Relaxed structures: I41md NbAs(001) on P6422 TaSi2(10-10)

8 cells of NbAs(001) on 3 of TaSi2(10-10), with [1-10] along [1-210]; the film is strained by +0.6% and −2.4% in the plane and +1.1% along its normal. The learned potential PET-MAD placed the film on the substrate, for up to three pairs of terminations. DFT then relaxed up to 6 Å on each side of the interface, with the rest of the substrate held and the rest of the film rigid, and the same atoms of each slab alone.

The interface (32 As, 32 Nb, 54 Si and 27 Ta atoms), relaxed in r2SCAN+rVV10:
145
Lattice="4.7672 0 0 0 19.6576 0 0 0 35.84" pbc="T T F"
Si 1.373 2.404 6.662
Si 3.402 6.343 6.666
Si 1.373 8.957 6.662
Si 3.402 12.896 6.666
Si 1.373 15.509 6.662
Si 3.402 19.448 6.666
Si 4.767 4.369 7.089
Si 4.767 10.921 7.089
Si 4.767 17.474 7.089
Ta 1.132 0.007 7.816
Ta 3.637 2.18 7.82
Ta 1.132 6.559 7.816
Ta 3.637 8.733 7.82
Ta 1.132 13.112 7.816
Ta 3.637 15.285 7.82
Si 2.384 4.37 8.441
Si 2.384 10.922 8.441
Si 2.384 17.475 8.441
Si 3.498 0.018 9.247
Si 1.273 2.169 9.246
Si 3.498 6.571 9.247
Si 1.273 8.721 9.246
Si 3.498 13.123 9.247
Si 1.273 15.274 9.246
Ta 4.765 4.369 9.865
Ta 4.765 10.921 9.865
Ta 4.765 17.474 9.865
Si 3.529 2.205 10.521
Si 1.238 6.534 10.518
Si 3.529 8.757 10.521
Si 1.238 13.086 10.518
Si 3.529 15.31 10.521
Si 1.238 19.639 10.518
Si 2.382 4.369 11.135
Si 2.382 10.922 11.135
Si 2.382 17.474 11.135
Ta 3.575 0 11.899
Ta 1.192 2.184 11.899
Ta 3.575 6.553 11.899
Ta 1.192 8.737 11.899
Ta 3.575 13.105 11.899
Ta 1.192 15.289 11.899
Si 0.016 4.379 12.541
Si 0.004 10.921 12.639
Si 0.001 17.478 12.625
Si 1.109 0.007 13.321
Si 3.62 2.189 13.27
Si 1.137 6.563 13.311
Si 1.135 13.105 13.34
Si 3.635 15.299 13.332
Si 3.653 8.732 13.352
Ta 2.385 4.384 13.893
Ta 2.4 10.905 13.968
Ta 2.376 17.506 13.951
Si 3.599 0.054 14.622
Si 1.133 2.169 14.641
Si 3.623 13.112 14.626
Si 1.153 15.311 14.623
Si 3.641 6.555 14.674
Si 1.194 8.699 14.653
Si 0.034 4.316 14.947
Si 0.009 10.868 15.202
Si 4.766 17.544 15.185
Ta 3.49 2.255 15.936
Ta 1.248 6.468 16.007
Ta 1.132 13.092 16.074
Ta 3.652 15.35 16.063
Ta 1.106 0.085 16.152
Ta 3.649 8.638 16.208
Si 2.507 10.923 16.838
Si 2.297 17.529 16.834
Ta 3.554 5.034 16.988
Si 1.267 3.879 17.068
Si 3.474 13.175 17.332
Si 1.321 15.305 17.32
Si 3.434 0.015 17.407
Si 1.341 8.81 17.435
Ta 0.137 11.114 17.845
Ta 4.66 17.373 17.837
Si 0.096 1.941 18.029
Si 4.717 6.952 18.145
Nb 2.427 2.011 19.161
Nb 2.375 7.003 19.265
Nb 0.012 14.277 19.282
Nb 2.416 11.858 19.416
Nb 2.376 16.696 19.431
Nb 0.073 4.484 19.473
Nb 0.098 19.354 19.605
Nb 4.707 9.199 19.65
As 2.451 4.465 20.385
As 0.009 11.831 20.443
As 2.397 14.278 20.363
As 0.02 16.74 20.443
As 2.336 9.389 20.496
As 2.466 19.207 20.464
As 0.02 2.1 20.554
As 0.07 6.811 20.625
Nb 3.614 0.779 22.445
Nb 3.609 10.592 22.427
Nb 1.23 13.061 22.38
Nb 3.573 15.52 22.378
Nb 1.208 17.996 22.412
Nb 1.239 3.274 22.451
Nb 3.577 5.656 22.476
Nb 1.208 8.159 22.485
As 1.228 0.793 23.43
As 3.61 3.227 23.441
As 3.592 8.141 23.447
As 1.223 10.633 23.43
As 3.607 13.072 23.402
As 1.199 15.516 23.401
As 3.591 17.963 23.419
As 1.207 5.699 23.45
Nb 0.024 2.009 25.4
Nb 2.408 4.466 25.4
Nb 0.024 6.923 25.4
Nb 2.408 9.38 25.4
Nb 0.024 11.838 25.4
Nb 2.408 14.295 25.4
Nb 0.024 16.752 25.4
Nb 2.408 19.209 25.4
As 2.407 2.01 26.391
As 0.024 4.468 26.391
As 2.407 6.925 26.391
As 0.024 9.382 26.391
As 2.407 11.839 26.391
As 0.024 14.296 26.391
As 2.407 16.754 26.391
As 0.024 19.211 26.391
Nb 1.215 0.783 28.39
Nb 3.599 3.241 28.39
Nb 1.215 5.698 28.39
Nb 3.599 8.155 28.39
Nb 1.215 10.612 28.39
Nb 3.599 13.069 28.39
Nb 1.215 15.527 28.39
Nb 3.599 17.984 28.39
As 3.597 0.784 29.339
As 1.213 3.241 29.339
As 3.597 5.698 29.339
As 1.213 8.156 29.339
As 3.597 10.613 29.339
As 1.213 13.07 29.339
As 3.597 15.527 29.339
As 1.213 17.984 29.339

The strained slab of I41md NbAs(001) alone (32 As and 32 Nb atoms), relaxed in r2SCAN+rVV10:
64
Lattice="4.7672 0 0 0 19.6576 0 0 0 23.04" pbc="T T F"
Nb 2.35 1.939 6.612
Nb 0.109 4.581 6.611
Nb 2.349 6.853 6.612
Nb 0.109 9.496 6.611
Nb 2.35 11.767 6.611
Nb 0.11 14.41 6.611
Nb 2.351 16.681 6.611
Nb 0.109 19.324 6.611
As 4.749 2.102 7.435
As 2.476 4.418 7.435
As 4.749 7.017 7.436
As 2.476 9.332 7.436
As 4.75 11.931 7.436
As 2.477 14.247 7.436
As 4.75 16.845 7.436
As 2.477 19.162 7.435
Nb 3.613 0.802 9.413
Nb 1.23 3.26 9.417
Nb 3.613 5.716 9.413
Nb 1.23 8.174 9.418
Nb 3.614 10.631 9.413
Nb 1.23 13.088 9.417
Nb 3.614 15.545 9.413
Nb 1.23 18.003 9.417
As 1.23 0.803 10.401
As 3.613 3.26 10.411
As 1.23 5.717 10.401
As 3.613 8.174 10.412
As 1.23 10.632 10.4
As 3.614 13.089 10.412
As 1.23 15.546 10.401
As 3.614 18.003 10.412
Nb 0.038 2.031 12.371
Nb 2.422 4.488 12.371
Nb 0.038 6.946 12.371
Nb 2.422 9.403 12.371
Nb 0.038 11.86 12.371
Nb 2.422 14.317 12.371
Nb 0.038 16.774 12.371
Nb 2.422 19.231 12.371
As 2.421 2.033 13.362
As 0.038 4.49 13.362
As 2.421 6.947 13.362
As 0.038 9.404 13.362
As 2.421 11.862 13.362
As 0.038 14.319 13.362
As 2.421 16.776 13.362
As 0.038 19.233 13.362
Nb 1.229 0.806 15.36
Nb 3.613 3.263 15.36
Nb 1.229 5.72 15.36
Nb 3.613 8.177 15.36
Nb 1.229 10.635 15.36
Nb 3.613 13.092 15.36
Nb 1.229 15.549 15.36
Nb 3.613 18.006 15.36
As 3.611 0.806 16.31
As 1.228 3.263 16.31
As 3.611 5.721 16.31
As 1.228 8.178 16.31
As 3.611 10.635 16.31
As 1.228 13.092 16.31
As 3.611 15.549 16.31
As 1.228 18.007 16.31

The interface (32 As, 32 Nb, 54 Si and 27 Ta atoms), relaxed in r2SCAN+rVV10:
145
Lattice="4.7672 0 0 0 19.6576 0 0 0 35.84" pbc="T T F"
Ta 2.384 4.369 6.578
Ta 2.384 10.921 6.578
Ta 2.384 17.474 6.578
Si 3.484 0.061 6.886
Si 1.293 2.124 6.89
Si 3.484 6.613 6.886
Si 1.293 8.677 6.89
Si 3.484 13.166 6.886
Si 1.293 15.229 6.89
Si 0.001 4.371 7.53
Si 0.001 10.923 7.53
Si 0.001 17.476 7.53
Ta 3.566 2.202 8.344
Ta 1.2 6.541 8.338
Ta 3.566 8.754 8.344
Ta 1.2 13.093 8.338
Ta 3.566 15.307 8.344
Ta 1.2 19.646 8.338
Si 2.384 4.37 9.166
Si 2.384 10.923 9.166
Si 2.384 17.475 9.166
Si 1.231 2.187 9.713
Si 3.538 6.548 9.708
Si 1.231 8.74 9.713
Si 3.538 13.101 9.708
Si 1.231 15.292 9.713
Si 3.538 19.654 9.708
Ta 0 4.366 10.42
Ta 0 10.918 10.42
Ta 0 17.471 10.42
Si 1.251 0.004 11.041
Si 3.516 2.18 11.045
Si 1.251 6.556 11.041
Si 3.516 8.733 11.045
Si 1.251 13.108 11.041
Si 3.516 15.285 11.045
Si 2.384 4.368 11.688
Si 2.384 10.921 11.688
Si 2.384 17.473 11.688
Ta 3.575 0 12.442
Ta 1.192 2.184 12.442
Ta 3.575 6.553 12.442
Ta 1.192 8.737 12.442
Ta 3.575 13.105 12.442
Ta 1.192 15.289 12.442
Si 4.766 4.37 13.245
Si 4.767 10.918 13.246
Si 4.767 17.473 13.161
Si 3.618 15.291 13.823
Si 1.149 19.654 13.822
Si 3.629 2.181 13.865
Si 1.139 6.548 13.889
Si 3.628 8.74 13.891
Si 1.138 13.107 13.864
Ta 2.383 17.473 14.432
Ta 2.376 4.354 14.559
Ta 2.389 10.934 14.559
Si 1.11 15.323 15.128
Si 3.656 19.622 15.127
Si 1.117 2.163 15.175
Si 3.635 6.543 15.21
Si 1.131 8.744 15.21
Si 3.649 13.125 15.175
Si 4.766 17.473 15.684
Si 4.728 4.355 15.894
Si 0.036 10.932 15.895
Ta 3.476 15.411 16.492
Ta 1.288 19.534 16.49
Ta 3.55 2.094 16.586
Ta 1.224 6.519 16.624
Ta 3.541 8.767 16.625
Ta 1.215 13.193 16.586
Si 2.381 17.473 17.439
Si 2.363 4.166 17.47
Si 2.402 11.121 17.472
Si 0.925 15.497 17.715
Si 3.841 19.448 17.715
Si 1.159 2.043 17.755
Si 3.636 6.38 17.756
Si 1.127 8.905 17.756
Si 3.607 13.243 17.755
Nb 4.765 17.471 19.145
Nb 2.27 0.433 19.535
Nb 2.493 14.845 19.536
Nb 4.766 7.641 19.625
Nb 4.567 2.854 19.658
Nb 2.261 5.295 19.695
Nb 2.502 9.986 19.696
Nb 0.195 12.426 19.657
As 2.381 17.468 20.381
As 4.648 0.347 20.51
As 0.114 14.933 20.51
As 2.213 2.833 20.613
As 4.657 5.222 20.64
As 0.105 10.058 20.64
As 2.549 12.447 20.614
As 2.382 7.64 20.653
Nb 1.233 16.251 22.443
Nb 3.53 18.686 22.442
Nb 1.123 1.489 22.521
Nb 3.64 13.791 22.522
Nb 3.513 3.951 22.585
Nb 1.17 6.407 22.599
Nb 3.593 8.873 22.599
Nb 1.25 11.328 22.586
As 3.524 1.468 23.516
As 1.239 13.811 23.516
As 3.601 16.256 23.482
As 1.162 18.682 23.482
As 1.14 3.932 23.554
As 3.557 6.407 23.562
As 1.206 8.872 23.562
As 3.623 11.347 23.555
Nb 4.765 0.268 25.5
Nb 2.382 2.725 25.5
Nb 4.765 5.183 25.5
Nb 2.382 7.64 25.5
Nb 4.765 10.097 25.5
Nb 2.382 12.554 25.5
Nb 4.765 15.011 25.5
Nb 2.382 17.468 25.5
As 2.381 0.27 26.492
As 4.765 2.727 26.492
As 2.381 5.184 26.492
As 4.765 7.641 26.492
As 2.381 10.099 26.492
As 4.765 12.556 26.492
As 2.381 15.013 26.492
As 4.765 17.47 26.492
Nb 3.573 1.5 28.49
Nb 1.189 3.957 28.49
Nb 3.573 6.414 28.49
Nb 1.189 8.872 28.49
Nb 3.573 11.329 28.49
Nb 1.189 13.786 28.49
Nb 3.573 16.243 28.49
Nb 1.189 18.7 28.49
As 1.187 1.5 29.44
As 3.571 3.958 29.44
As 1.187 6.415 29.44
As 3.571 8.872 29.44
As 1.187 11.329 29.44
As 3.571 13.787 29.44
As 1.187 16.244 29.44
As 3.571 18.701 29.44
